Relaxed crystal structures

Ba5SrNd2Fe4O15 (Cc), relaxed in r2SCAN+U+rVV10:
{"group": "Cc", "cell": {"a": 11.765, "b": 20.259, "c": 6.96, "beta": 90.23}, "sites": [["Ba", "4a", 0, 0.0013, 0], ["Ba", "4a", -0.0002, 0.332, 0.0365], ["Ba", "4a", 0.0047, 0.174, 0.3519], ["Ba", "4a", 0.2384, 0.4139, 0.3527], ["Ba", "4a", 0.2593, 0.09, 0.846], ["Sr", "4a", 0.2195, 0.2637, 0.686], ["Nd", "4a", -0.0021, 0.4776, 0.6847], ["Nd", "4a", 0.2857, 0.2405, 0.1867], ["Fe", "4a", 0.0023, 0.3331, 0.4952], ["Fe", "4a", 0.0059, 0.1782, 0.8508], ["Fe", "4a", 0.2314, 0.4122, 0.8565], ["Fe", "4a", 0.2672, 0.0892, 0.3497], ["O", "4a", -0.0001, 0.418, 0.3491], ["O", "4a", 0.0222, 0.0981, 0.7274], ["O", "4a", 0.1245, 0.2935, 0.3431], ["O", "4a", 0.1221, 0.3785, 0.6797], ["O", "4a", 0.133, 0.1991, 1.003], ["O", "4a", 0.1302, 0.4676, 0.989], ["O", "4a", 0.141, 0.0521, 0.2366], ["O", "4a", 0.2387, 0.1679, 0.4768], ["O", "4a", 0.276, 0.3393, 1.0029], ["O", "4a", 0.3469, 0.4579, 0.7376], ["O", "4a", 0.3692, 0.3081, 0.4777], ["O", "4a", 0.3619, 0.0304, 0.4854], ["O", "4a", 0.3758, 0.1233, 0.1737], ["O", "4a", 0.3775, 0.2082, 0.8567], ["O", "4a", 0.4982, 0.2483, 0.1805]]}

SrTb2Fe2O7 (P42/mnm), relaxed in r2SCAN+U+rVV10:
{"group": "P4_2/mnm", "cell": {"a": 5.495, "c": 19.446}, "sites": [["Sr", "4f", 0.2602, 0.2602, 0], ["Tb", "8j", 0.2758, 0.2758, 0.183], ["Fe", "8j", 0.2587, 0.2587, 0.4007], ["O", "4g", 0.2079, -0.2079, 0], ["O", "8j", 0.1889, 0.1889, 0.29], ["O", "8h", 0, 0.5, 0.1103], ["O", "4e", 0, 0, 0.1288], ["O", "4e", 0, 0, 0.4091]]}

FeCr2O4 (I41/amd), relaxed in r2SCAN+U+rVV10:
{"group": "I4_1/amd", "origin": 2, "cell": {"a": 5.952, "c": 8.292}, "sites": [["Fe", "4a", 0, 0.75, 0.125], ["Cr", "8d", 0, 0, 0.5], ["O", "16h", 0, 0.4725, 0.2607]]}

FeSb2O4 (P42/mbc), relaxed in r2SCAN+U+rVV10:
{"group": "P4_2/mbc", "cell": {"a": 8.613, "c": 5.904}, "sites": [["Fe", "4d", 0, 0.5, 0.25], ["Sb", "8h", 0.1753, 0.1653, 0], ["O", "8g", 0.6786, 0.1786, 0.25], ["O", "8h", 0.1001, 0.6422, 0]]}

FeWO3F3 (R3), relaxed in r2SCAN+U+rVV10:
{"group": "R3", "cell": {"a": 5.109, "c": 13.47}, "sites": [["Fe", "3a", 0, 0, 0], ["W", "3a", 0, 0, 0.5245], ["O", "9b", 0.6101, -0.0044, 0.2525], ["F", "9b", 0.4047, 0.0119, 0.7541]]}

FeWO3F3 (R3), relaxed in r2SCAN:
{"group": "R3", "cell": {"a": 5.249, "c": 13.418}, "sites": [["Fe", "3a", 0, 0, 0], ["W", "3a", 0, 0, 0.5249], ["O", "9b", 0.5837, -0.0046, 0.2535], ["F", "9b", 0.428, 0.0114, 0.7548]]}

FeAlW2O6F6 (R3), relaxed in r2SCAN+U+rVV10:
{"group": "R3", "cell": {"a": 5.063, "c": 26.588}, "sites": [["Fe", "3a", 0, 0, 0], ["Al", "3a", 0, 0, 0.5], ["W", "3a", 0, 0, 0.2596], ["W", "3a", 0, 0, 0.7639], ["O", "9b", 0.4008, -0.0044, 0.1279], ["O", "9b", 0.3891, 0.003, 0.6241], ["F", "9b", 0.5963, -0.0113, 0.377], ["F", "9b", 0.5888, 0.0043, 0.8738]]}

FeScW2O6F6 (R3), relaxed in r2SCAN+U+rVV10:
{"group": "R3", "cell": {"a": 5.18, "c": 27.297}, "sites": [["Fe", "3a", 0, 0, 0], ["Sc", "3a", 0, 0, 0.5008], ["W", "3a", 0, 0, 0.2638], ["W", "3a", 0, 0, 0.7601], ["O", "9b", 0.3926, 0.0102, 0.1237], ["O", "9b", 0.3978, 0.0047, 0.6268], ["F", "9b", 0.5887, -0.0128, 0.3754], ["F", "9b", 0.5896, -0.0204, 0.8785]]}

FeTa3O6F6 (R-3), relaxed in r2SCAN+U+rVV10:
{"group": "R-3", "cell": {"a": 5.258, "c": 27.173}, "sites": [["Fe", "3a", 0, 0, 0], ["Ta", "3b", 0, 0, 0.5], ["Ta", "6c", 0, 0, 0.2418], ["O", "18f", 0.3987, -0.0032, 0.1242], ["F", "18f", 0.5796, -0.0068, 0.3732]]}

FeTaNb2O6F6 (R-3), relaxed in r2SCAN+U+rVV10:
{"group": "R-3", "cell": {"a": 5.257, "c": 27.178}, "sites": [["Fe", "3a", 0, 0, 0], ["Ta", "3b", 0, 0, 0.5], ["Nb", "6c", 0, 0, 0.2417], ["O", "18f", 0.3991, -0.0025, 0.1243], ["F", "18f", 0.5836, -0.0046, 0.3734]]}

FeTa3O6F6 (P-1), relaxed in r2SCAN+U+rVV10:
{"group": "P-1", "cell": {"a": 5.25, "b": 5.448, "c": 9.092, "alpha": 105.97, "beta": 90.27, "gamma": 118.81}, "sites": [["Fe", "1a", 0, 0, 0], ["Ta", "1f", 0.5, 0, 0.5], ["Ta", "2i", 0.7406, 0.5147, 0.2732], ["O", "2i", 0.0771, 0.7435, 0.4204], ["O", "2i", 0.5769, 0.7542, 0.324], ["O", "2i", 0.5206, 0.2455, 0.3726], ["F", "2i", 0.4233, 0.2448, 0.0738], ["F", "2i", 0.9189, 0.2522, 0.1649], ["F", "2i", 0.9591, 0.74, 0.1191]]}

BiFeO3 (R3c), relaxed in r2SCAN+U+rVV10:
{"group": "R3c", "cell": {"a": 5.568, "c": 13.781}, "sites": [["Bi", "6a", 0, 0, 0], ["Fe", "6a", 0, 0, 0.2228], ["O", "18b", 0.4408, 0.0187, 0.9548]]}

FeF3 (R-3c), relaxed in r2SCAN+U+rVV10:
{"group": "R-3c", "cell": {"a": 4.985, "c": 13.488}, "sites": [["Fe", "6b", 0, 0, 0], ["F", "18e", 0.6258, 0, 0.25]]}

FeTa3O6F6 (P-1), relaxed in r2SCAN:
{"group": "P-1", "cell": {"a": 5.41, "b": 5.491, "c": 9.376, "alpha": 106.38, "beta": 90.16, "gamma": 119.47}, "sites": [["Fe", "1a", 0, 0, 0], ["Ta", "1f", 0.5, 0, 0.5], ["Ta", "2i", 0.7464, 0.5154, 0.2733], ["O", "2i", 0.0937, 0.7449, 0.4036], ["O", "2i", 0.5943, 0.755, 0.3401], ["O", "2i", 0.5549, 0.248, 0.3736], ["F", "2i", 0.4061, 0.2458, 0.0902], ["F", "2i", 0.9005, 0.2493, 0.1491], ["F", "2i", 0.9286, 0.7404, 0.1188]]}

FeTa3O6F6 (P21/c), relaxed in r2SCAN+U+rVV10:
{"group": "P2_1/c", "cell": {"a": 10.604, "b": 5.457, "c": 9.267, "beta": 125.01}, "sites": [["Fe", "2a", 0, 0, 0], ["Ta", "2b", 0.5, 0, 0], ["Ta", "4e", 0.2734, 0.5088, 0.0079], ["O", "4e", 0.673, 0.2028, 0.0479], ["O", "4e", 0.6264, 0.7078, 0.0471], ["O", "4e", 0.5833, 0.0147, 0.2513], ["F", "4e", 0.1601, 0.2182, 0.0363], ["F", "4e", 0.1201, 0.7085, 0.0365], ["F", "4e", 0.0779, 0.0143, 0.2483]]}

FeTa3O6F6 (R3m), relaxed in r2SCAN+U+rVV10:
{"group": "R3m", "cell": {"a": 7.527, "c": 18}, "sites": [["Fe", "3a", 0, 0, 0], ["Ta", "9b", 0.8462, 0.1538, 0.1571], ["O", "9b", 0.8756, 0.1244, 0.0591], ["O", "9b", 0.1231, 0.8769, 0.1835], ["F", "9b", 0.1182, 0.8818, 0.9285], ["F", "9b", 0.8812, 0.1188, 0.8092]]}
